Relaxed structures: Mo4GaGeC2

A uniaxial stress strained Mo4GaGeC2 along [0001]. Positive strain is tensile. Indices refer to the conventional cell of the ordered crystal (P-6m2). The atoms and the rest of the lattice relaxed, so that the only stress is the imposed one.

Mo4GaGeC2 (P-6m2), -1.5% uniaxial strain along [0001], relaxed in r2SCAN (VASP):
{"group": "P-6m2", "cell": {"a": 3.128, "c": 12.541}, "sites": [["C", "2i", "2/3", "1/3", 0.2526], ["Ga", "1a", 0, 0, 0], ["Ge", "1d", "1/3", "2/3", 0.5], ["Mo", "2g", 0, 0, 0.3431], ["Mo", "2h", "1/3", "2/3", 0.1649]]}

Mo4GaGeC2 (P-6m2), -1.5% uniaxial strain along [0001], relaxed in PBEsol (GPAW):
{"group": "P-6m2", "cell": {"a": 3.092, "c": 12.557}, "sites": [["C", "2i", "2/3", "1/3", 0.2526], ["Ga", "1a", 0, 0, 0], ["Ge", "1d", "1/3", "2/3", 0.5], ["Mo", "2g", 0, 0, 0.3428], ["Mo", "2h", "1/3", "2/3", 0.1646]]}

Mo4GaGeC2 (P-6m2), -3% uniaxial strain along [0001], relaxed in r2SCAN (VASP):
{"group": "P-6m2", "cell": {"a": 3.148, "c": 12.35}, "sites": [["C", "2i", "2/3", "1/3", 0.2523], ["Ga", "1a", 0, 0, 0], ["Ge", "1d", "1/3", "2/3", 0.5], ["Mo", "2g", 0, 0, 0.3433], ["Mo", "2h", "1/3", "2/3", 0.1646]]}

Mo4GaGeC2 (P-6m2), -3% uniaxial strain along [0001], relaxed in PBEsol (GPAW):
{"group": "P-6m2", "cell": {"a": 3.111, "c": 12.366}, "sites": [["C", "2i", "2/3", "1/3", 0.2522], ["Ga", "1a", 0, 0, 0], ["Ge", "1d", "1/3", "2/3", 0.5], ["Mo", "2g", 0, 0, 0.3427], ["Mo", "2h", "1/3", "2/3", 0.1642]]}

Mo4GaGeC2 (P-6m2), -4.5% uniaxial strain along [0001], relaxed in r2SCAN (VASP):
{"group": "P-6m2", "cell": {"a": 3.168, "c": 12.159}, "sites": [["C", "2i", "2/3", "1/3", 0.2519], ["Ga", "1a", 0, 0, 0], ["Ge", "1d", "1/3", "2/3", 0.5], ["Mo", "2g", 0, 0, 0.3436], ["Mo", "2h", "1/3", "2/3", 0.1643]]}

Mo4GaGeC2 (P-6m2), -4.5% uniaxial strain along [0001], relaxed in PBEsol (GPAW):
{"group": "P-6m2", "cell": {"a": 3.132, "c": 12.175}, "sites": [["C", "2i", "2/3", "1/3", 0.2519], ["Ga", "1a", 0, 0, 0], ["Ge", "1d", "1/3", "2/3", 0.5], ["Mo", "2g", 0, 0, 0.3429], ["Mo", "2h", "1/3", "2/3", 0.164]]}

Mo4GaGeC2 (P-6m2), -4.5% uniaxial strain along [0001], other dimensions held, relaxed in r2SCAN (VASP):
{"group": "P-6m2", "cell": {"a": 3.109, "c": 12.159}, "sites": [["C", "2i", "2/3", "1/3", 0.2516], ["Ga", "1a", 0, 0, 0], ["Ge", "1d", "1/3", "2/3", 0.5], ["Mo", "2g", 0, 0, 0.3437], ["Mo", "2h", "1/3", "2/3", 0.1624]]}

Mo4GaGeC2 (P-6m2), -4.5% uniaxial strain along [0001], other dimensions held, relaxed in PBEsol (GPAW):
{"group": "P-6m2", "cell": {"a": 3.074, "c": 12.175}, "sites": [["C", "2i", "2/3", "1/3", 0.2516], ["Ga", "1a", 0, 0, 0], ["Ge", "1d", "1/3", "2/3", 0.5], ["Mo", "2g", 0, 0, 0.3433], ["Mo", "2h", "1/3", "2/3", 0.1623]]}
